Relaxed structures from a DFT study of these cases:
- the etch step (*Ge)(*Si)SiH2 + H(g) → (*Si)SiH3 + *Ge• (H• breaking the Si-Ge back bond, from the Si side; once the site has reacted with 1 H2) on Si0.5Ge0.5(100)-(2×1), with one H on each dimer atom
- the etch step H(g) → H (on its neighbour Ge), with the surface's Ge-Ge parted (the first reaction of H• near the Si-Ge back bond of (*Ge)(*Si)SiH2; once the site has reacted with 1 H2) on Si0.5Ge0.5(100)-(2×1), with one H on each dimer atom

They can include metastable forms and reference structures, such as a clean host or a free molecule. Learned potentials proposed many of the starting structures, and made any amorphous part.

A slab (Ge28H26Si28), relaxed in r2SCAN+rVV10 with the first 32 atoms held:
82
Lattice="11.0667 0 0 0 11.0667 0 0 0 25" pbc="T T F"
H 3.598 0.842 6.015
H 9.121 0.841 6.005
H 4.704 1.916 6.021
H 10.257 1.954 6.036
H 0.807 3.582 6.037
H 6.372 3.599 6.016
H 1.93 4.685 6.029
H 7.483 4.721 6.046
H 9.133 6.326 6.044
H 3.584 6.371 6
H 4.724 7.489 6.036
H 10.237 7.505 6.044
H 0.831 9.102 6.049
H 6.342 9.119 6.042
H 1.928 10.234 6.016
H 7.467 10.225 6.018
Ge 2.767 0 6.959
Ge 8.3 0 6.959
Si 0 2.767 6.959
Ge 5.533 2.767 6.959
Ge 2.767 5.533 6.959
Si 8.3 5.533 6.959
Si 0 8.3 6.959
Si 5.533 8.3 6.959
Si 1.383 1.383 8.343
Ge 6.917 1.383 8.343
Si 4.15 4.15 8.343
Ge 9.683 4.15 8.343
Si 1.383 6.917 8.343
Si 6.917 6.917 8.343
Ge 4.15 9.683 8.343
Ge 9.683 9.683 8.343
Si 2.743 2.8 9.675
Si 0.033 5.518 9.704
Ge 5.529 5.538 9.722
Ge 2.753 8.279 9.739
Si 8.266 8.283 9.688
Si 5.543 11.064 9.713
Ge 11.064 0.047 9.758
Ge 8.335 2.738 9.788
Ge 4.148 1.411 11.03
Ge 9.64 6.873 11.033
Si 1.368 4.126 11.094
Si 6.934 4.166 11.054
Si 1.396 9.704 11.052
Ge 6.906 9.665 11.121
Si 9.716 1.396 11.231
Ge 4.157 6.923 11.223
Ge 5.581 2.82 12.431
Si 8.235 5.503 12.424
Ge 11.052 8.324 12.36
Si 2.771 11.064 12.354
Si 0.062 2.775 12.549
Ge 2.701 5.48 12.583
Si 5.545 8.34 12.605
Ge 8.328 11.026 12.598
Si 1.46 1.293 13.816
Si 6.954 6.885 13.848
Si 4.082 9.781 13.829
Ge 6.857 1.393 13.935
Ge 9.667 4.208 13.859
Ge 1.283 6.982 13.916
Si 9.778 9.608 13.902
Ge 4.19 4.107 13.951
Si 4.993 0.458 15.112
Ge 3.256 2.185 15.146
Si 10.522 6.051 15.133
Ge 8.795 7.788 15.118
Ge 2.264 8.874 15.107
Si 0.512 10.59 15.058
Si 5.479 5.67 15.221
Ge 8.421 2.673 15.278
H 4.525 6.651 15.818
H 9.441 1.675 15.85
H 6.188 5.004 16.346
H 5.334 0.041 16.504
H 7.775 3.385 16.468
H 10.864 5.667 16.534
H 0.181 10.986 16.458
H 2.827 2.514 16.584
H 8.385 8.163 16.551
H 2.657 8.541 16.555

A slab (Ge28H27Si28, net moment 1 μB), relaxed in r2SCAN+rVV10 with the first 32 atoms held:
83
Lattice="11.0667 0 0 0 11.0667 0 0 0 25" pbc="T T F"
H 3.598 0.842 6.015
H 9.121 0.841 6.005
H 4.704 1.916 6.021
H 10.257 1.954 6.036
H 0.807 3.582 6.037
H 6.372 3.599 6.016
H 1.93 4.685 6.029
H 7.483 4.721 6.046
H 9.133 6.326 6.044
H 3.584 6.371 6
H 4.724 7.489 6.036
H 10.237 7.505 6.044
H 0.831 9.102 6.049
H 6.342 9.119 6.042
H 1.928 10.234 6.016
H 7.467 10.225 6.018
Ge 2.767 0 6.959
Ge 8.3 0 6.959
Si 0 2.767 6.959
Ge 5.533 2.767 6.959
Ge 2.767 5.533 6.959
Si 8.3 5.533 6.959
Si 0 8.3 6.959
Si 5.533 8.3 6.959
Si 1.383 1.383 8.343
Ge 6.917 1.383 8.343
Si 4.15 4.15 8.343
Ge 9.683 4.15 8.343
Si 1.383 6.917 8.343
Si 6.917 6.917 8.343
Ge 4.15 9.683 8.343
Ge 9.683 9.683 8.343
Si 2.738 2.805 9.675
Si 0.021 5.523 9.715
Ge 5.531 5.537 9.723
Ge 2.761 8.275 9.739
Si 8.265 8.282 9.692
Si 5.548 11.057 9.703
Ge 11.065 0.048 9.757
Ge 8.338 2.742 9.788
Ge 4.136 1.391 11.004
Si 1.397 9.698 11.042
Si 1.368 4.134 11.099
Si 6.929 4.159 11.059
Ge 9.61 6.864 11.061
Ge 6.913 9.674 11.118
Si 9.722 1.402 11.229
Ge 4.171 6.926 11.228
Ge 11.059 8.317 12.35
Si 2.767 11.061 12.348
Ge 5.583 2.783 12.404
Si 8.194 5.489 12.473
Si 0.062 2.783 12.555
Ge 2.721 5.484 12.592
Si 5.556 8.356 12.605
Ge 8.34 11.031 12.596
Si 1.465 1.298 13.807
Si 4.084 9.786 13.823
Ge 6.863 1.385 13.931
Ge 4.194 4.048 13.912
Ge 9.665 4.206 13.876
Si 6.949 6.933 13.898
Ge 1.297 6.986 13.912
Si 9.81 9.627 13.883
Si 5.004 0.445 15.114
Ge 3.268 2.163 15.148
Si 10.538 6.059 15.127
Ge 8.844 7.82 15.097
Ge 2.267 8.884 15.106
Si 0.522 10.606 15.054
Ge 8.335 2.747 15.294
H 4.113 6.414 15.447
Si 5.57 6.457 15.749
H 9.282 1.816 16.066
H 7.558 3.571 16.326
H 0.174 11.007 16.449
H 5.352 0.015 16.5
H 10.877 5.685 16.532
H 8.444 8.194 16.533
H 2.822 2.504 16.578
H 5.957 5.284 16.57
H 5.769 7.685 16.58
H 2.664 8.554 16.553

A slab (Ge28H27Si28, net moment 1 μB), relaxed in r2SCAN+rVV10 with the first 32 atoms held:
83
Lattice="11.0667 0 0 0 11.0667 0 0 0 25" pbc="T T F"
H 3.598 0.842 6.015
H 9.121 0.841 6.006
H 4.704 1.916 6.021
H 10.257 1.954 6.036
H 0.807 3.582 6.037
H 6.372 3.599 6.017
H 1.93 4.685 6.029
H 7.483 4.721 6.046
H 9.133 6.326 6.044
H 3.584 6.371 6
H 4.724 7.488 6.036
H 10.237 7.505 6.044
H 0.831 9.102 6.049
H 6.342 9.119 6.042
H 1.928 10.234 6.017
H 7.467 10.225 6.018
Ge 2.767 0 6.959
Ge 8.3 0 6.959
Si 0 2.767 6.959
Ge 5.533 2.767 6.959
Ge 2.767 5.533 6.959
Si 8.3 5.533 6.959
Si 0 8.3 6.959
Si 5.533 8.3 6.959
Si 1.383 1.383 8.343
Ge 6.917 1.383 8.343
Si 4.15 4.15 8.343
Ge 9.683 4.15 8.343
Si 1.383 6.917 8.343
Si 6.917 6.917 8.343
Ge 4.15 9.683 8.343
Ge 9.683 9.683 8.343
Si 2.738 2.805 9.674
Si 0.02 5.524 9.714
Ge 5.531 5.537 9.724
Ge 2.761 8.275 9.739
Si 8.265 8.282 9.693
Si 5.548 11.056 9.704
Ge 11.064 0.047 9.757
Ge 8.338 2.742 9.788
Ge 4.136 1.391 11.004
Si 1.398 9.698 11.042
Si 1.367 4.134 11.097
Si 6.93 4.16 11.059
Ge 9.611 6.864 11.061
Ge 6.912 9.672 11.12
Si 9.721 1.402 11.229
Ge 4.171 6.926 11.229
Ge 11.06 8.317 12.35
Si 2.767 11.061 12.348
Ge 5.583 2.784 12.404
Si 8.195 5.49 12.473
Si 0.062 2.784 12.554
Ge 2.718 5.485 12.59
Si 5.555 8.354 12.609
Ge 8.339 11.031 12.596
Si 1.464 1.298 13.806
Si 4.083 9.786 13.823
Ge 6.862 1.386 13.932
Ge 4.191 4.051 13.909
Ge 9.665 4.206 13.876
Si 6.949 6.929 13.901
Ge 1.297 6.986 13.913
Si 9.809 9.626 13.882
Si 5.002 0.447 15.114
Ge 3.267 2.165 15.147
Si 10.538 6.06 15.128
Ge 8.844 7.82 15.097
Ge 2.266 8.885 15.107
Si 0.521 10.606 15.053
Ge 8.344 2.74 15.294
H 4.114 6.443 15.438
Si 5.569 6.415 15.745
H 9.3 1.8 16.044
H 7.581 3.552 16.343
H 0.173 11.006 16.448
H 5.349 0.018 16.5
H 5.909 5.189 16.508
H 10.878 5.684 16.531
H 8.445 8.197 16.532
H 2.821 2.507 16.576
H 5.812 7.589 16.638
H 2.663 8.554 16.554

A slab (Ge28H27Si28, net moment 1 μB), relaxed in r2SCAN+rVV10 with the first 32 atoms held:
83
Lattice="11.0667 0 0 0 11.0667 0 0 0 25" pbc="T T F"
H 3.598 0.842 6.015
H 9.121 0.841 6.005
H 4.704 1.916 6.021
H 10.257 1.954 6.036
H 0.807 3.582 6.037
H 6.372 3.599 6.016
H 1.93 4.685 6.029
H 7.483 4.721 6.046
H 9.133 6.326 6.044
H 3.584 6.371 6
H 4.724 7.489 6.036
H 10.237 7.505 6.044
H 0.831 9.102 6.049
H 6.342 9.119 6.042
H 1.928 10.234 6.016
H 7.467 10.225 6.018
Ge 2.767 0 6.959
Ge 8.3 0 6.959
Si 0 2.767 6.959
Ge 5.533 2.767 6.959
Ge 2.767 5.533 6.959
Si 8.3 5.533 6.959
Si 0 8.3 6.959
Si 5.533 8.3 6.959
Si 1.383 1.383 8.343
Ge 6.917 1.383 8.343
Si 4.15 4.15 8.343
Ge 9.683 4.15 8.343
Si 1.383 6.917 8.343
Si 6.917 6.917 8.343
Ge 4.15 9.683 8.343
Ge 9.683 9.683 8.343
Si 2.738 2.805 9.675
Si 0.02 5.524 9.714
Ge 5.531 5.537 9.724
Ge 2.761 8.275 9.739
Si 8.265 8.282 9.692
Si 5.548 11.057 9.704
Ge 11.065 0.048 9.757
Ge 8.338 2.742 9.788
Ge 4.136 1.391 11.004
Si 1.398 9.698 11.042
Si 1.367 4.134 11.098
Si 6.93 4.16 11.058
Ge 9.611 6.865 11.06
Ge 6.912 9.672 11.12
Si 9.722 1.402 11.229
Ge 4.171 6.927 11.229
Ge 11.059 8.318 12.35
Si 2.767 11.061 12.349
Ge 5.584 2.784 12.404
Si 8.195 5.49 12.472
Si 0.062 2.784 12.554
Ge 2.719 5.486 12.591
Si 5.556 8.354 12.608
Ge 8.339 11.031 12.596
Si 1.464 1.299 13.806
Si 4.084 9.786 13.824
Ge 6.863 1.386 13.931
Ge 4.193 4.052 13.91
Ge 9.666 4.206 13.875
Si 6.949 6.928 13.9
Ge 1.297 6.987 13.913
Si 9.808 9.626 13.882
Si 5.003 0.447 15.114
Ge 3.269 2.166 15.148
Si 10.538 6.06 15.128
Ge 8.843 7.819 15.098
Ge 2.266 8.886 15.107
Si 0.52 10.607 15.054
Ge 8.337 2.747 15.294
H 4.106 6.447 15.423
Si 5.56 6.425 15.739
H 9.286 1.816 16.064
H 7.564 3.571 16.327
H 0.172 11.008 16.449
H 5.351 0.018 16.5
H 5.897 5.211 16.523
H 10.878 5.684 16.531
H 8.444 8.195 16.533
H 2.822 2.507 16.577
H 5.793 7.613 16.617
H 2.662 8.556 16.554

A slab (Ge28H27Si28, net moment 1 μB), relaxed in r2SCAN+rVV10 with the first 32 atoms held:
83
Lattice="11.0667 0 0 0 11.0667 0 0 0 25" pbc="T T F"
H 3.598 0.842 6.015
H 9.121 0.841 6.005
H 4.704 1.916 6.021
H 10.257 1.954 6.036
H 0.807 3.582 6.037
H 6.372 3.599 6.016
H 1.93 4.685 6.029
H 7.483 4.721 6.046
H 9.133 6.326 6.044
H 3.584 6.371 6
H 4.724 7.489 6.036
H 10.237 7.505 6.044
H 0.831 9.102 6.049
H 6.342 9.119 6.042
H 1.928 10.234 6.016
H 7.467 10.225 6.018
Ge 2.767 0 6.959
Ge 8.3 0 6.959
Si 0 2.767 6.959
Ge 5.533 2.767 6.959
Ge 2.767 5.533 6.959
Si 8.3 5.533 6.959
Si 0 8.3 6.959
Si 5.533 8.3 6.959
Si 1.383 1.383 8.343
Ge 6.917 1.383 8.343
Si 4.15 4.15 8.343
Ge 9.683 4.15 8.343
Si 1.383 6.917 8.343
Si 6.917 6.917 8.343
Ge 4.15 9.683 8.343
Ge 9.683 9.683 8.343
Si 2.738 2.805 9.675
Si 0.02 5.524 9.715
Ge 5.531 5.537 9.723
Ge 2.761 8.275 9.739
Si 8.265 8.282 9.692
Si 5.548 11.057 9.703
Ge 11.065 0.048 9.757
Ge 8.338 2.742 9.788
Ge 4.136 1.391 11.004
Si 1.397 9.698 11.042
Si 1.368 4.134 11.098
Si 6.93 4.16 11.059
Ge 9.61 6.864 11.061
Ge 6.913 9.673 11.118
Si 9.722 1.402 11.229
Ge 4.171 6.926 11.228
Ge 11.059 8.317 12.35
Si 2.767 11.061 12.348
Ge 5.583 2.783 12.403
Si 8.194 5.49 12.474
Si 0.062 2.784 12.554
Ge 2.72 5.485 12.591
Si 5.556 8.355 12.606
Ge 8.339 11.031 12.596
Si 1.464 1.298 13.807
Si 4.084 9.786 13.822
Ge 6.863 1.385 13.931
Ge 4.192 4.047 13.91
Ge 9.665 4.206 13.876
Si 6.949 6.932 13.9
Ge 1.297 6.986 13.912
Si 9.81 9.627 13.882
Si 5.004 0.445 15.114
Ge 3.268 2.162 15.149
Si 10.538 6.06 15.127
Ge 8.844 7.821 15.097
Ge 2.267 8.885 15.106
Si 0.522 10.606 15.054
Ge 8.34 2.743 15.294
H 4.115 6.419 15.449
Si 5.572 6.444 15.75
H 9.291 1.806 16.053
H 7.571 3.56 16.336
H 0.174 11.006 16.449
H 5.352 0.015 16.5
H 10.877 5.685 16.532
H 8.446 8.196 16.533
H 2.822 2.504 16.578
H 5.949 5.253 16.551
H 5.783 7.655 16.601
H 2.664 8.554 16.553
